Relaxed structures from a DFT study of O on P's site next to O on P's site in InP (F-43m)

They can include metastable forms and reference structures, such as a clean host or a free molecule. Learned potentials proposed many of the starting structures, and made any amorphous part.

A periodic cell (In128O2P126, charge +2), relaxed in HSE06:
256
Lattice="-11.8042 11.8042 11.8042 11.8042 -11.8042 11.8042 11.8042 11.8042 -11.8042" pbc="T T T"
In 11.8 11.801 -11.793
In 11.817 8.855 -8.847
P 13.283 7.374 -7.372
P 10.315 10.318 -7.387
In 8.802 8.845 -5.954
In 5.906 5.902 -5.898
In 11.802 5.903 -5.895
In 17.686 5.898 -5.897
In 11.791 11.802 -5.904
In 8.843 14.745 -5.904
P 10.295 7.386 -4.457
P 7.374 4.434 -4.429
P 13.275 4.422 -4.419
P 19.171 4.423 -4.424
P 16.223 7.382 -4.423
P 7.36 10.315 -4.443
P 10.324 13.279 -4.424
In 5.904 2.955 -2.952
In 8.852 5.909 -2.951
In 5.849 8.845 -3.001
In 11.782 8.858 -2.969
In 8.843 11.798 -2.961
In 5.899 14.745 -2.96
In 2.96 17.712 -2.953
In 11.806 2.941 -2.941
In 17.691 2.945 -2.944
In 2.96 5.932 -2.932
In 14.745 5.907 -2.949
P 1.486 1.468 -1.464
P 7.381 1.475 -1.477
P 13.285 1.458 -1.457
P 19.181 1.479 -1.475
P 4.425 4.432 -1.48
P 10.327 4.425 -1.477
P 16.226 4.435 -1.476
P 1.472 7.375 -1.456
P 7.346 7.386 -1.508
P 13.263 7.387 -1.487
P 4.417 10.318 -1.488
P 10.324 10.339 -1.479
P 7.379 13.279 -1.48
P 4.43 16.226 -1.483
P 1.482 19.186 -1.478
In 5.914 -0.002 0.002
In 17.711 0.007 -0.005
In 8.862 2.941 0.003
In 20.65 2.945 0.015
In 2.956 2.958 0.008
In 14.752 2.962 0
In -0.006 5.898 0.02
In 5.908 5.903 -0.001
In 11.799 5.908 -0.005
In 17.695 5.903 0.011
In 2.956 8.855 0.014
In 8.834 8.858 -0.021
In 14.746 8.853 -0.005
In 0.01 11.801 -0.003
In 5.899 11.802 -0.012
In 2.954 14.737 -0.022
In 0.019 17.702 -0.005
P 1.48 -1.474 1.477
P 7.39 -1.486 1.485
P 13.323 -1.489 1.52
P 22.099 1.443 1.485
P 4.434 1.473 1.474
P 10.346 1.458 1.482
P 16.24 1.492 1.466
P 1.465 4.413 1.485
P 7.385 4.422 1.471
P 13.277 4.436 1.474
P -1.479 7.382 1.483
P 4.432 7.374 1.479
P 10.316 7.387 1.46
P 1.476 10.331 1.481
P 7.385 10.344 1.47
P -1.465 13.273 1.487
P 4.428 13.277 1.468
P 1.484 16.217 1.466
P -1.457 19.18 1.473
P 4.423 19.179 1.47
In 20.606 -0.049 2.95
In 5.924 2.933 2.948
In 11.803 2.962 2.948
In 8.854 5.907 2.942
In 5.908 8.863 2.946
In 11.798 8.853 2.942
In 8.874 11.824 2.941
In 5.894 14.762 2.946
In 2.95 0.008 2.951
In 8.903 -0.049 2.953
In 14.755 0.056 2.951
In -0.023 2.933 2.955
In 17.706 2.962 2.954
In -2.953 5.907 2.961
In 2.95 5.896 2.951
In 14.755 5.907 2.951
In -0.007 8.863 2.957
In 2.95 11.812 2.951
In 0.007 14.762 2.956
In -2.933 17.737 2.96
In 2.95 17.7 2.951
In 11.993 -3.02 3.053
O 13.57 -4.12 4.136
P 7.358 -4.429 4.429
P 4.421 -1.474 4.426
P 10.404 -1.549 4.441
P 16.186 -1.489 4.383
P 7.41 1.443 4.418
P 1.467 1.473 4.429
P 13.269 1.492 4.436
P 19.163 1.458 4.421
P -1.484 4.422 4.431
P 4.436 4.413 4.418
P 10.327 4.435 4.423
P 16.232 4.436 4.429
P -4.415 7.387 4.442
P 1.469 7.374 4.423
P 7.38 7.382 4.42
P 13.282 7.388 4.424
P -1.485 10.344 4.433
P 4.425 10.331 4.422
P 10.332 10.339 4.421
P 1.473 13.277 4.435
P 7.366 13.273 4.416
P -1.481 16.237 4.426
P 4.417 16.217 4.437
In 14.652 -3.02 5.713
In 2.945 -2.941 5.909
In 8.827 -2.946 5.883
In 5.905 -0.003 5.892
In 11.798 0.007 5.908
In 17.691 -0.026 5.888
In 8.86 2.945 5.887
In 2.945 2.958 5.895
In 14.757 2.962 5.903
In -5.898 5.908 5.907
In -0.007 5.903 5.904
In 5.907 5.898 5.883
In 11.814 5.903 5.891
In -2.933 8.858 5.924
In 2.945 8.855 5.889
In 8.851 8.859 5.892
In -5.902 11.818 5.903
In 0.001 11.802 5.915
In 5.891 11.801 5.906
In 2.947 14.737 5.924
In 8.818 14.723 5.914
In -2.953 14.759 5.905
In 11.538 -6.148 6.168
P 16.147 -4.425 7.286
P 13.265 -1.549 7.302
P 13.308 -7.393 7.402
P 10.289 -4.394 7.417
P 1.469 -1.46 7.386
P 7.377 -1.474 7.377
P 4.415 1.468 7.367
P 10.328 1.479 7.378
P 16.224 1.458 7.36
P -4.426 4.425 7.379
P 1.475 4.432 7.383
P 7.38 4.423 7.367
P 13.283 4.435 7.379
P -7.363 7.387 7.39
P -1.445 7.386 7.411
P 4.429 7.375 7.358
P 10.343 7.393 7.363
P -4.424 10.339 7.381
P 1.484 10.318 7.391
P 7.377 10.33 7.378
P 4.417 13.247 7.411
P -1.478 13.279 7.382
P 10.328 13.278 7.378
In 8.858 -0.002 8.848
In 14.753 -0.049 8.803
In 5.913 2.919 8.819
In 11.819 2.945 8.846
In 2.941 5.933 8.835
In 8.897 5.885 8.809
In 5.883 8.858 8.828
In 11.792 -8.885 8.888
In 8.808 -5.919 8.898
In 5.891 -2.945 8.852
In 11.822 -2.946 8.879
In 2.94 0.02 8.875
In -0.004 2.955 8.854
In -2.951 5.909 8.854
In 0.052 8.845 8.904
In -5.881 8.858 8.872
In 11.814 8.859 8.855
In -2.942 11.798 8.863
In 2.952 11.756 8.903
In 8.847 11.802 8.859
P 10.325 -7.381 10.339
P 7.362 -4.411 10.344
P 4.42 -1.466 10.332
P 10.329 -1.474 10.329
P 13.288 1.443 10.296
P 7.378 1.473 10.328
P -1.473 4.434 10.332
P 4.397 4.411 10.304
P 10.338 4.423 10.326
P 7.416 7.41 10.289
P -7.372 10.344 10.32
P -1.459 10.315 10.346
P 10.328 10.33 10.329
P 1.483 1.524 10.365
P -4.394 7.386 10.36
P 1.558 7.379 10.421
P 4.44 10.254 10.405
In 6.167 5.656 11.538
In 8.854 -2.945 11.815
In -0.002 0.014 11.803
In 5.898 0.003 11.808
In 8.887 2.919 11.793
In -2.951 2.955 11.801
In -5.901 5.903 11.798
In -0.005 5.902 11.8
In -8.848 8.863 11.798
In 8.878 8.858 11.823
In 0.014 11.778 11.819
In 2.942 3 11.876
In -2.901 8.845 11.857
In 3.052 8.784 11.994
P 7.378 -7.37 13.284
P 4.423 -4.416 13.283
P 1.469 -1.471 13.274
P 7.373 -1.466 13.286
P -1.44 1.524 13.288
P 4.416 1.486 13.289
P -4.422 4.432 13.28
P 7.401 4.411 13.308
P 7.301 10.254 13.266
P 1.55 4.607 13.355
P -1.384 7.379 13.363
O 4.134 7.684 13.572
In 0.071 3 14.747
In -2.97 5.932 14.746
In 5.712 8.784 14.654
In -5.916 8.855 14.75
In 5.907 -2.951 14.764
In 2.95 -0.015 14.755
In 8.831 0.02 14.766
In 5.83 3 14.764
In 2.95 6.308 14.756
P 7.285 7.379 16.148
P 4.431 -1.471 16.236
P 1.485 1.486 16.221
P 7.341 1.524 16.223
P -1.5 4.411 16.202
P 4.351 4.607 16.156
In 2.959 3 17.635
In 2.959 -2.951 17.712
In 0.003 0.003 17.703
P 4.418 1.524 19.146
P 1.481 -1.466 19.178
In 2.961 0.02 20.636

A periodic cell (In128O2P126), relaxed in HSE06:
256
Lattice="-11.8042 11.8042 11.8042 11.8042 -11.8042 11.8042 11.8042 11.8042 -11.8042" pbc="T T T"
P 7.379 7.379 -7.381
P 10.326 10.327 -7.381
In 5.905 5.906 -5.9
In 11.807 5.898 -5.899
In 17.701 5.897 -5.898
In 14.752 8.846 -5.898
In 8.852 8.853 -5.901
In 5.897 11.808 -5.899
In 11.799 11.8 -5.9
In 8.846 14.753 -5.898
In 5.896 17.702 -5.898
P 7.379 4.428 -4.422
P 13.282 4.424 -4.42
P 4.427 7.38 -4.422
P 10.329 7.377 -4.424
P 16.218 7.369 -4.412
P 7.376 10.33 -4.424
P 13.278 10.326 -4.422
P 4.423 13.283 -4.42
P 10.326 13.278 -4.422
P 7.368 16.218 -4.412
In 17.7 2.946 -2.946
In 11.799 2.975 -2.923
In 8.851 5.907 -2.941
In 14.73 5.907 -2.923
In 5.906 8.852 -2.941
In 11.799 8.854 -2.941
In 2.974 11.8 -2.923
In 8.854 11.799 -2.941
In 5.906 14.731 -2.923
In 2.945 17.701 -2.946
P 7.379 1.491 -1.459
P 13.278 1.484 -1.467
P 4.418 4.419 -1.483
P 16.221 4.427 -1.467
P 1.491 7.38 -1.459
P 7.377 7.378 -1.459
P 10.328 10.328 -1.459
P 1.484 13.279 -1.467
P 4.427 16.222 -1.467
P 10.325 4.463 -1.432
P 13.242 7.38 -1.432
P 4.463 10.326 -1.432
P 7.379 13.243 -1.432
In 11.8 0.013 0.01
In 2.937 2.938 -0.017
In 20.65 2.941 -0.013
In 8.846 2.979 0.031
In 14.733 2.972 0.019
In 5.887 5.888 -0.004
In 17.692 5.905 0.01
In 2.979 8.847 0.031
In 8.852 8.853 0.022
In 14.726 8.859 0.031
In 0.012 11.801 0.01
In 2.972 14.734 0.019
In 8.859 14.727 0.031
In 5.905 17.693 0.01
In 2.94 20.65 -0.013
In 11.738 5.968 0.102
In 5.967 11.739 0.102
P 13.281 -1.472 1.471
P 19.176 -1.471 1.472
P 4.411 1.458 1.458
P 10.319 1.49 1.491
P 16.221 1.484 1.472
P 22.125 1.472 1.472
P 1.457 4.412 1.458
P 19.177 4.425 1.471
P 7.358 4.458 1.512
P 13.249 4.456 1.501
P 4.457 7.359 1.512
P 16.215 7.386 1.491
P 1.49 10.32 1.491
P 13.247 10.347 1.512
P 10.346 13.248 1.512
P -1.473 13.282 1.471
P 4.455 13.25 1.501
P 1.483 16.222 1.471
P 7.385 16.216 1.491
P -1.472 19.177 1.472
P 4.424 19.178 1.471
P 1.472 22.126 1.472
P 10.247 7.458 1.638
P 7.457 10.248 1.637
In 11.805 -2.948 2.949
In 5.886 2.927 2.931
In 2.926 5.887 2.93
In -2.948 11.806 2.949
In 17.702 -2.941 2.952
In 2.944 -0.01 2.951
In 8.844 -0.002 2.952
In 14.734 0.023 2.952
In 20.647 0.004 2.952
In -0.011 2.945 2.951
In 11.741 3.014 2.976
In 17.682 2.971 2.952
In 14.691 5.965 2.975
In -0.003 8.845 2.952
In 3.014 11.741 2.976
In 0.023 14.735 2.952
In 5.964 14.692 2.976
In -2.942 17.702 2.952
In 2.97 17.683 2.952
In 0.003 20.647 2.952
In 8.649 6.023 3.09
In 6.023 8.65 3.091
In 11.682 9.056 3.091
In 9.056 11.683 3.091
O 7.036 7.036 4.197
O 10.67 10.67 4.197
P 7.377 -4.428 4.43
P 13.281 -4.421 4.429
P 4.424 -1.481 4.429
P 10.328 -1.474 4.43
P 16.219 -1.461 4.424
P 1.471 1.471 4.425
P 7.372 1.476 4.426
P 13.246 1.511 4.423
P 19.166 1.487 4.424
P -1.481 4.425 4.429
P 4.403 4.403 4.388
P 16.194 4.459 4.423
P -4.428 7.378 4.43
P 1.475 7.373 4.426
P -1.475 10.329 4.43
P 1.51 13.247 4.423
P -4.422 13.282 4.429
P -1.462 16.219 4.424
P 4.458 16.195 4.423
P 1.486 19.167 4.424
P 10.247 4.517 4.451
P 13.189 7.458 4.451
P 4.516 10.248 4.451
P 7.457 13.189 4.451
In 8.852 8.854 5.39
In 5.934 5.935 5.72
In 11.771 11.771 5.721
In 11.802 -5.898 5.901
In 8.852 -2.951 5.909
In 14.757 -2.944 5.906
In 5.902 -0.004 5.901
In 11.808 0.005 5.907
In 2.945 2.945 5.903
In 8.849 2.955 5.905
In 14.744 2.961 5.907
In -0.005 5.903 5.901
In -2.952 8.853 5.909
In 2.955 8.85 5.905
In -5.899 11.803 5.901
In 0.004 11.809 5.907
In 2.96 14.745 5.907
In -2.945 14.757 5.906
In 11.753 5.953 5.961
In 5.952 11.754 5.961
P 7.377 4.499 7.304
P 4.499 7.378 7.304
P 10.236 7.47 7.301
P 7.469 10.237 7.302
P 13.206 10.328 7.304
P 10.327 13.207 7.304
P 10.333 -4.424 7.387
P 7.372 -1.478 7.387
P 13.291 -1.467 7.392
P 4.431 1.48 7.374
P 10.329 1.481 7.378
P 1.48 4.432 7.374
P 13.266 4.439 7.372
P -1.479 7.373 7.387
P 16.224 7.376 7.378
P -4.425 10.333 7.387
P 1.48 10.33 7.378
P -1.468 13.292 7.392
P 4.439 13.267 7.372
P 7.375 16.225 7.378
In 5.913 3 8.803
In 2.999 5.914 8.803
In 8.868 5.954 8.812
In 11.752 8.837 8.812
In 5.952 8.869 8.813
In 8.836 11.753 8.813
In 8.849 -5.905 8.852
In 14.748 -5.903 8.851
In 5.89 -2.954 8.863
In 11.815 -2.948 8.863
In 2.957 0.001 8.851
In 8.856 0.003 8.852
In 0 2.957 8.851
In 11.808 2.957 8.858
In -2.955 5.891 8.863
In -5.906 8.849 8.852
In 0.002 8.857 8.852
In -2.949 11.815 8.863
In 2.956 11.809 8.858
In -5.904 14.749 8.851
P 10.328 -7.408 10.296
P 7.372 -4.43 10.334
P 4.41 -1.478 10.345
P 10.333 -1.472 10.334
P 1.483 1.483 10.321
P 7.377 1.505 10.296
P -1.479 4.411 10.345
P 4.44 4.441 10.312
P 10.318 4.442 10.305
P -4.431 7.372 10.334
P 1.505 7.377 10.296
P 7.38 7.38 10.325
P 13.263 7.387 10.305
P -7.408 10.329 10.296
P -1.473 10.334 10.334
P 4.441 10.319 10.306
P 10.325 10.326 10.325
P 7.386 13.264 10.306
In 11.793 -5.918 11.78
In 8.852 -2.951 11.804
In 0.013 0.014 11.801
In 5.911 0.016 11.78
In 2.963 2.964 11.787
In 8.859 2.961 11.791
In 0.015 5.912 11.78
In 5.911 5.911 11.801
In 11.806 5.899 11.791
In -2.952 8.853 11.804
In 2.96 8.86 11.791
In 8.852 8.853 11.802
In -5.919 11.794 11.78
In 5.898 11.807 11.791
In 11.794 11.795 11.801
P 10.329 -4.436 13.271
P 7.376 -1.466 13.271
P 4.443 1.49 13.262
P 1.489 4.444 13.262
P 7.384 4.43 13.276
P -1.467 7.377 13.271
P 4.429 7.384 13.276
P -4.437 10.329 13.271
In 2.974 0.015 14.735
In 0.014 2.975 14.735
In 8.849 -5.904 14.753
In 5.904 -2.943 14.756
In 5.912 2.957 14.755
In -2.944 5.904 14.756
In 2.956 5.912 14.755
In -5.905 8.85 14.753
P 4.425 -1.471 16.23
P 1.498 1.499 16.192
P -1.471 4.426 16.23
P 4.43 4.431 16.229
In 2.946 -2.948 17.709
In -2.949 2.947 17.709
In 2.956 2.957 17.707
P 4.421 1.47 19.178
P 1.469 4.422 19.178
In 2.902 -0.012 20.607
In -0.012 2.902 20.607
P 1.46 1.461 22.116

A periodic cell (In128O2P126, charge +2), relaxed in DD-r2SCAN (10.3% exact exchange):
256
Lattice="-11.784 11.784 11.784 11.784 -11.784 11.784 11.784 11.784 -11.784" pbc="T T T"
In 11.781 11.782 -11.775
In 11.798 8.838 -8.833
P 13.26 7.36 -7.359
P 10.298 10.298 -7.374
In 5.898 5.889 -5.885
In 11.783 5.891 -5.884
In 17.656 5.887 -5.887
In 8.787 8.828 -5.944
In 11.771 11.779 -5.894
In 8.826 14.716 -5.895
P 7.363 4.423 -4.42
P 13.252 4.411 -4.409
P 19.14 4.415 -4.417
P 10.278 7.371 -4.45
P 16.195 7.368 -4.415
P 7.347 10.294 -4.436
P 10.305 13.254 -4.417
P 7.365 16.198 -4.418
In 5.839 8.828 -2.996
In 11.762 8.841 -2.964
In 8.827 11.775 -2.956
In 5.888 14.716 -2.957
In 5.895 2.947 -2.945
In 11.786 2.932 -2.934
In 17.662 2.94 -2.94
In 2.956 5.92 -2.925
In 8.838 5.896 -2.945
In 14.72 5.895 -2.943
In 2.955 17.679 -2.948
P 1.483 1.469 -1.466
P 13.263 1.451 -1.452
P 19.149 1.475 -1.473
P 4.419 4.422 -1.476
P 10.31 4.414 -1.473
P 16.199 4.425 -1.474
P 1.47 7.362 -1.454
P 7.333 7.371 -1.505
P 13.241 7.372 -1.484
P 4.409 10.298 -1.485
P 10.306 10.319 -1.477
P 7.365 13.254 -1.478
P 4.422 16.195 -1.482
P 1.479 19.152 -1.476
In 5.904 -0.005 0.003
In 17.681 0.006 -0.005
In 8.849 2.932 0.004
In 20.615 2.94 0.014
In 2.95 2.951 0.008
In 14.727 2.954 0
In -0.005 5.887 0.02
In 5.899 5.891 0.001
In 11.779 5.896 -0.004
In 17.667 5.892 0.009
In 2.95 8.838 0.015
In 8.819 8.841 -0.021
In 14.721 8.835 -0.005
In 0.007 11.782 -0.002
In 5.889 11.779 -0.012
In 2.949 14.709 -0.022
In 0.019 17.671 -0.004
P 1.477 -1.471 1.473
P 13.304 -1.502 1.521
P 22.06 1.438 1.482
P 4.427 1.469 1.472
P 10.331 1.451 1.48
P 16.211 1.485 1.465
P 1.462 4.403 1.483
P 7.373 4.411 1.47
P 13.254 4.426 1.472
P -1.477 7.368 1.481
P 4.424 7.36 1.477
P 10.298 7.372 1.458
P 1.472 10.313 1.478
P 7.373 10.325 1.468
P 13.251 10.313 1.468
P -1.467 13.253 1.484
P 4.42 13.253 1.465
P 1.482 16.187 1.463
P -1.455 19.146 1.471
P 4.414 19.144 1.468
In 8.888 -0.052 2.948
In 20.57 -0.052 2.945
In 2.945 0.006 2.946
In 14.729 0.049 2.946
In -0.024 2.925 2.95
In 5.914 2.925 2.943
In 11.783 2.954 2.944
In 17.675 2.954 2.949
In 2.945 5.884 2.946
In 8.839 5.895 2.937
In 14.729 5.896 2.946
In 5.898 8.846 2.941
In 11.778 8.835 2.938
In 2.945 11.79 2.947
In 8.859 11.803 2.936
In 5.883 14.735 2.941
In 2.945 17.667 2.947
In -2.949 5.895 2.956
In -0.008 8.846 2.952
In 0.007 14.735 2.952
In -2.926 17.703 2.958
In 11.97 -3.027 3.054
O 13.535 -4.137 4.14
P 7.345 -4.422 4.422
P 10.387 -1.55 4.434
P 4.413 -1.471 4.42
P 16.155 -1.502 4.372
P 7.398 1.438 4.411
P 1.464 1.469 4.421
P 13.247 1.485 4.428
P 19.127 1.451 4.413
P -1.483 4.411 4.423
P 4.429 4.403 4.41
P 10.309 4.425 4.416
P 16.204 4.426 4.421
P -4.408 7.372 4.435
P 1.467 7.36 4.416
P 7.367 7.368 4.412
P 13.258 7.373 4.417
P -1.483 10.325 4.425
P 4.419 10.313 4.415
P 10.314 10.319 4.414
P 1.471 13.253 4.428
P 7.357 13.253 4.409
P -1.477 16.206 4.42
P 4.409 16.187 4.43
In 14.622 -3.027 5.705
In 2.94 -2.937 5.899
In 8.811 -2.94 5.875
In 5.893 -0.002 5.884
In 11.778 0.006 5.898
In 17.657 -0.035 5.874
In 8.843 2.94 5.879
In 2.94 2.951 5.884
In 14.732 2.954 5.893
In -5.888 5.896 5.897
In -0.008 5.891 5.892
In 5.896 5.887 5.873
In 11.792 5.892 5.884
In -2.928 8.841 5.914
In 2.941 8.838 5.878
In 8.836 8.843 5.882
In -5.891 11.794 5.894
In 0.002 11.779 5.905
In 5.883 11.782 5.895
In -2.946 14.731 5.896
In 2.942 14.709 5.915
In 8.809 14.704 5.902
In 11.548 -6.11 6.128
P 16.12 -4.421 7.275
P 13.242 -1.55 7.289
P 16.196 1.451 7.345
P 4.421 7.362 7.347
P 13.287 -7.374 7.382
P 10.279 -4.386 7.397
P 1.467 -1.459 7.374
P 7.363 -1.471 7.366
P 4.408 1.469 7.359
P 10.31 1.475 7.366
P 1.472 4.422 7.369
P 7.365 4.415 7.357
P 13.26 4.425 7.367
P -7.35 7.372 7.377
P -1.442 7.371 7.398
P 10.321 7.378 7.354
P -4.416 10.319 7.37
P 1.482 10.298 7.378
P 7.365 10.312 7.365
P 4.41 13.222 7.399
P -1.475 13.254 7.371
In 5.881 -2.941 8.837
In 14.728 -0.052 8.787
In 8.841 -0.002 8.835
In -0.004 2.947 8.838
In 5.901 2.92 8.811
In 11.797 2.94 8.833
In -2.947 5.896 8.838
In 2.934 5.92 8.818
In 8.875 5.874 8.801
In 5.873 8.844 8.812
In 11.794 8.843 8.84
In -2.936 11.775 8.849
In 8.834 11.782 8.842
In 11.773 -8.864 8.866
In 8.8 -5.91 8.876
In 11.801 -2.94 8.865
In 2.935 0.019 8.86
In -5.871 8.841 8.857
In 0.052 8.828 8.889
In 2.947 11.732 8.89
P 10.309 -7.369 10.32
P 7.353 -4.406 10.323
P 4.413 -1.465 10.315
P 10.31 -1.471 10.312
P 13.265 1.438 10.278
P 1.479 1.519 10.347
P 7.363 1.471 10.313
P -1.472 4.423 10.313
P 4.387 4.41 10.295
P 10.319 4.415 10.31
P -4.387 7.371 10.343
P 7.396 7.398 10.28
P -7.36 10.325 10.303
P -1.456 10.294 10.329
P 10.311 10.312 10.311
P -4.414 13.254 10.31
P 1.554 7.363 10.402
P 4.432 10.234 10.388
In 6.127 5.674 11.549
In 8.838 -2.941 11.795
In -0.002 0.01 11.783
In 5.887 0.001 11.789
In -2.947 2.947 11.781
In 8.865 2.92 11.775
In -5.893 5.891 11.777
In -0.007 5.889 11.778
In -8.833 8.846 11.778
In -2.897 8.828 11.837
In 8.864 8.844 11.802
In 0.018 11.749 11.803
In 2.935 2.993 11.855
In 3.052 8.757 11.972
P 7.288 10.234 13.243
P 7.365 -7.359 13.261
P 4.416 -4.411 13.26
P 7.361 -1.465 13.263
P -1.438 1.519 13.264
P 4.408 1.482 13.268
P -4.416 4.422 13.257
P 7.381 4.41 13.289
P 1.545 4.597 13.331
P -1.383 7.363 13.34
P -4.407 10.298 13.267
O 4.139 7.647 13.537
In 5.704 8.757 14.623
In 5.897 -2.949 14.739
In 2.945 -0.017 14.73
In 8.816 0.019 14.741
In 0.07 2.993 14.72
In 5.82 2.993 14.741
In -2.967 5.92 14.719
In 2.945 6.286 14.731
In -5.907 8.838 14.726
P 4.345 4.597 16.13
P 7.274 7.363 16.121
P 4.424 -1.471 16.209
P 1.482 1.482 16.193
P 7.328 1.519 16.197
P -1.49 4.41 16.172
In 2.955 2.993 17.606
In 2.954 -2.949 17.682
In 0.004 0.001 17.672
P 1.478 -1.465 19.146
P -1.472 1.471 19.148
P 4.412 1.519 19.114
In 2.956 0.019 20.601
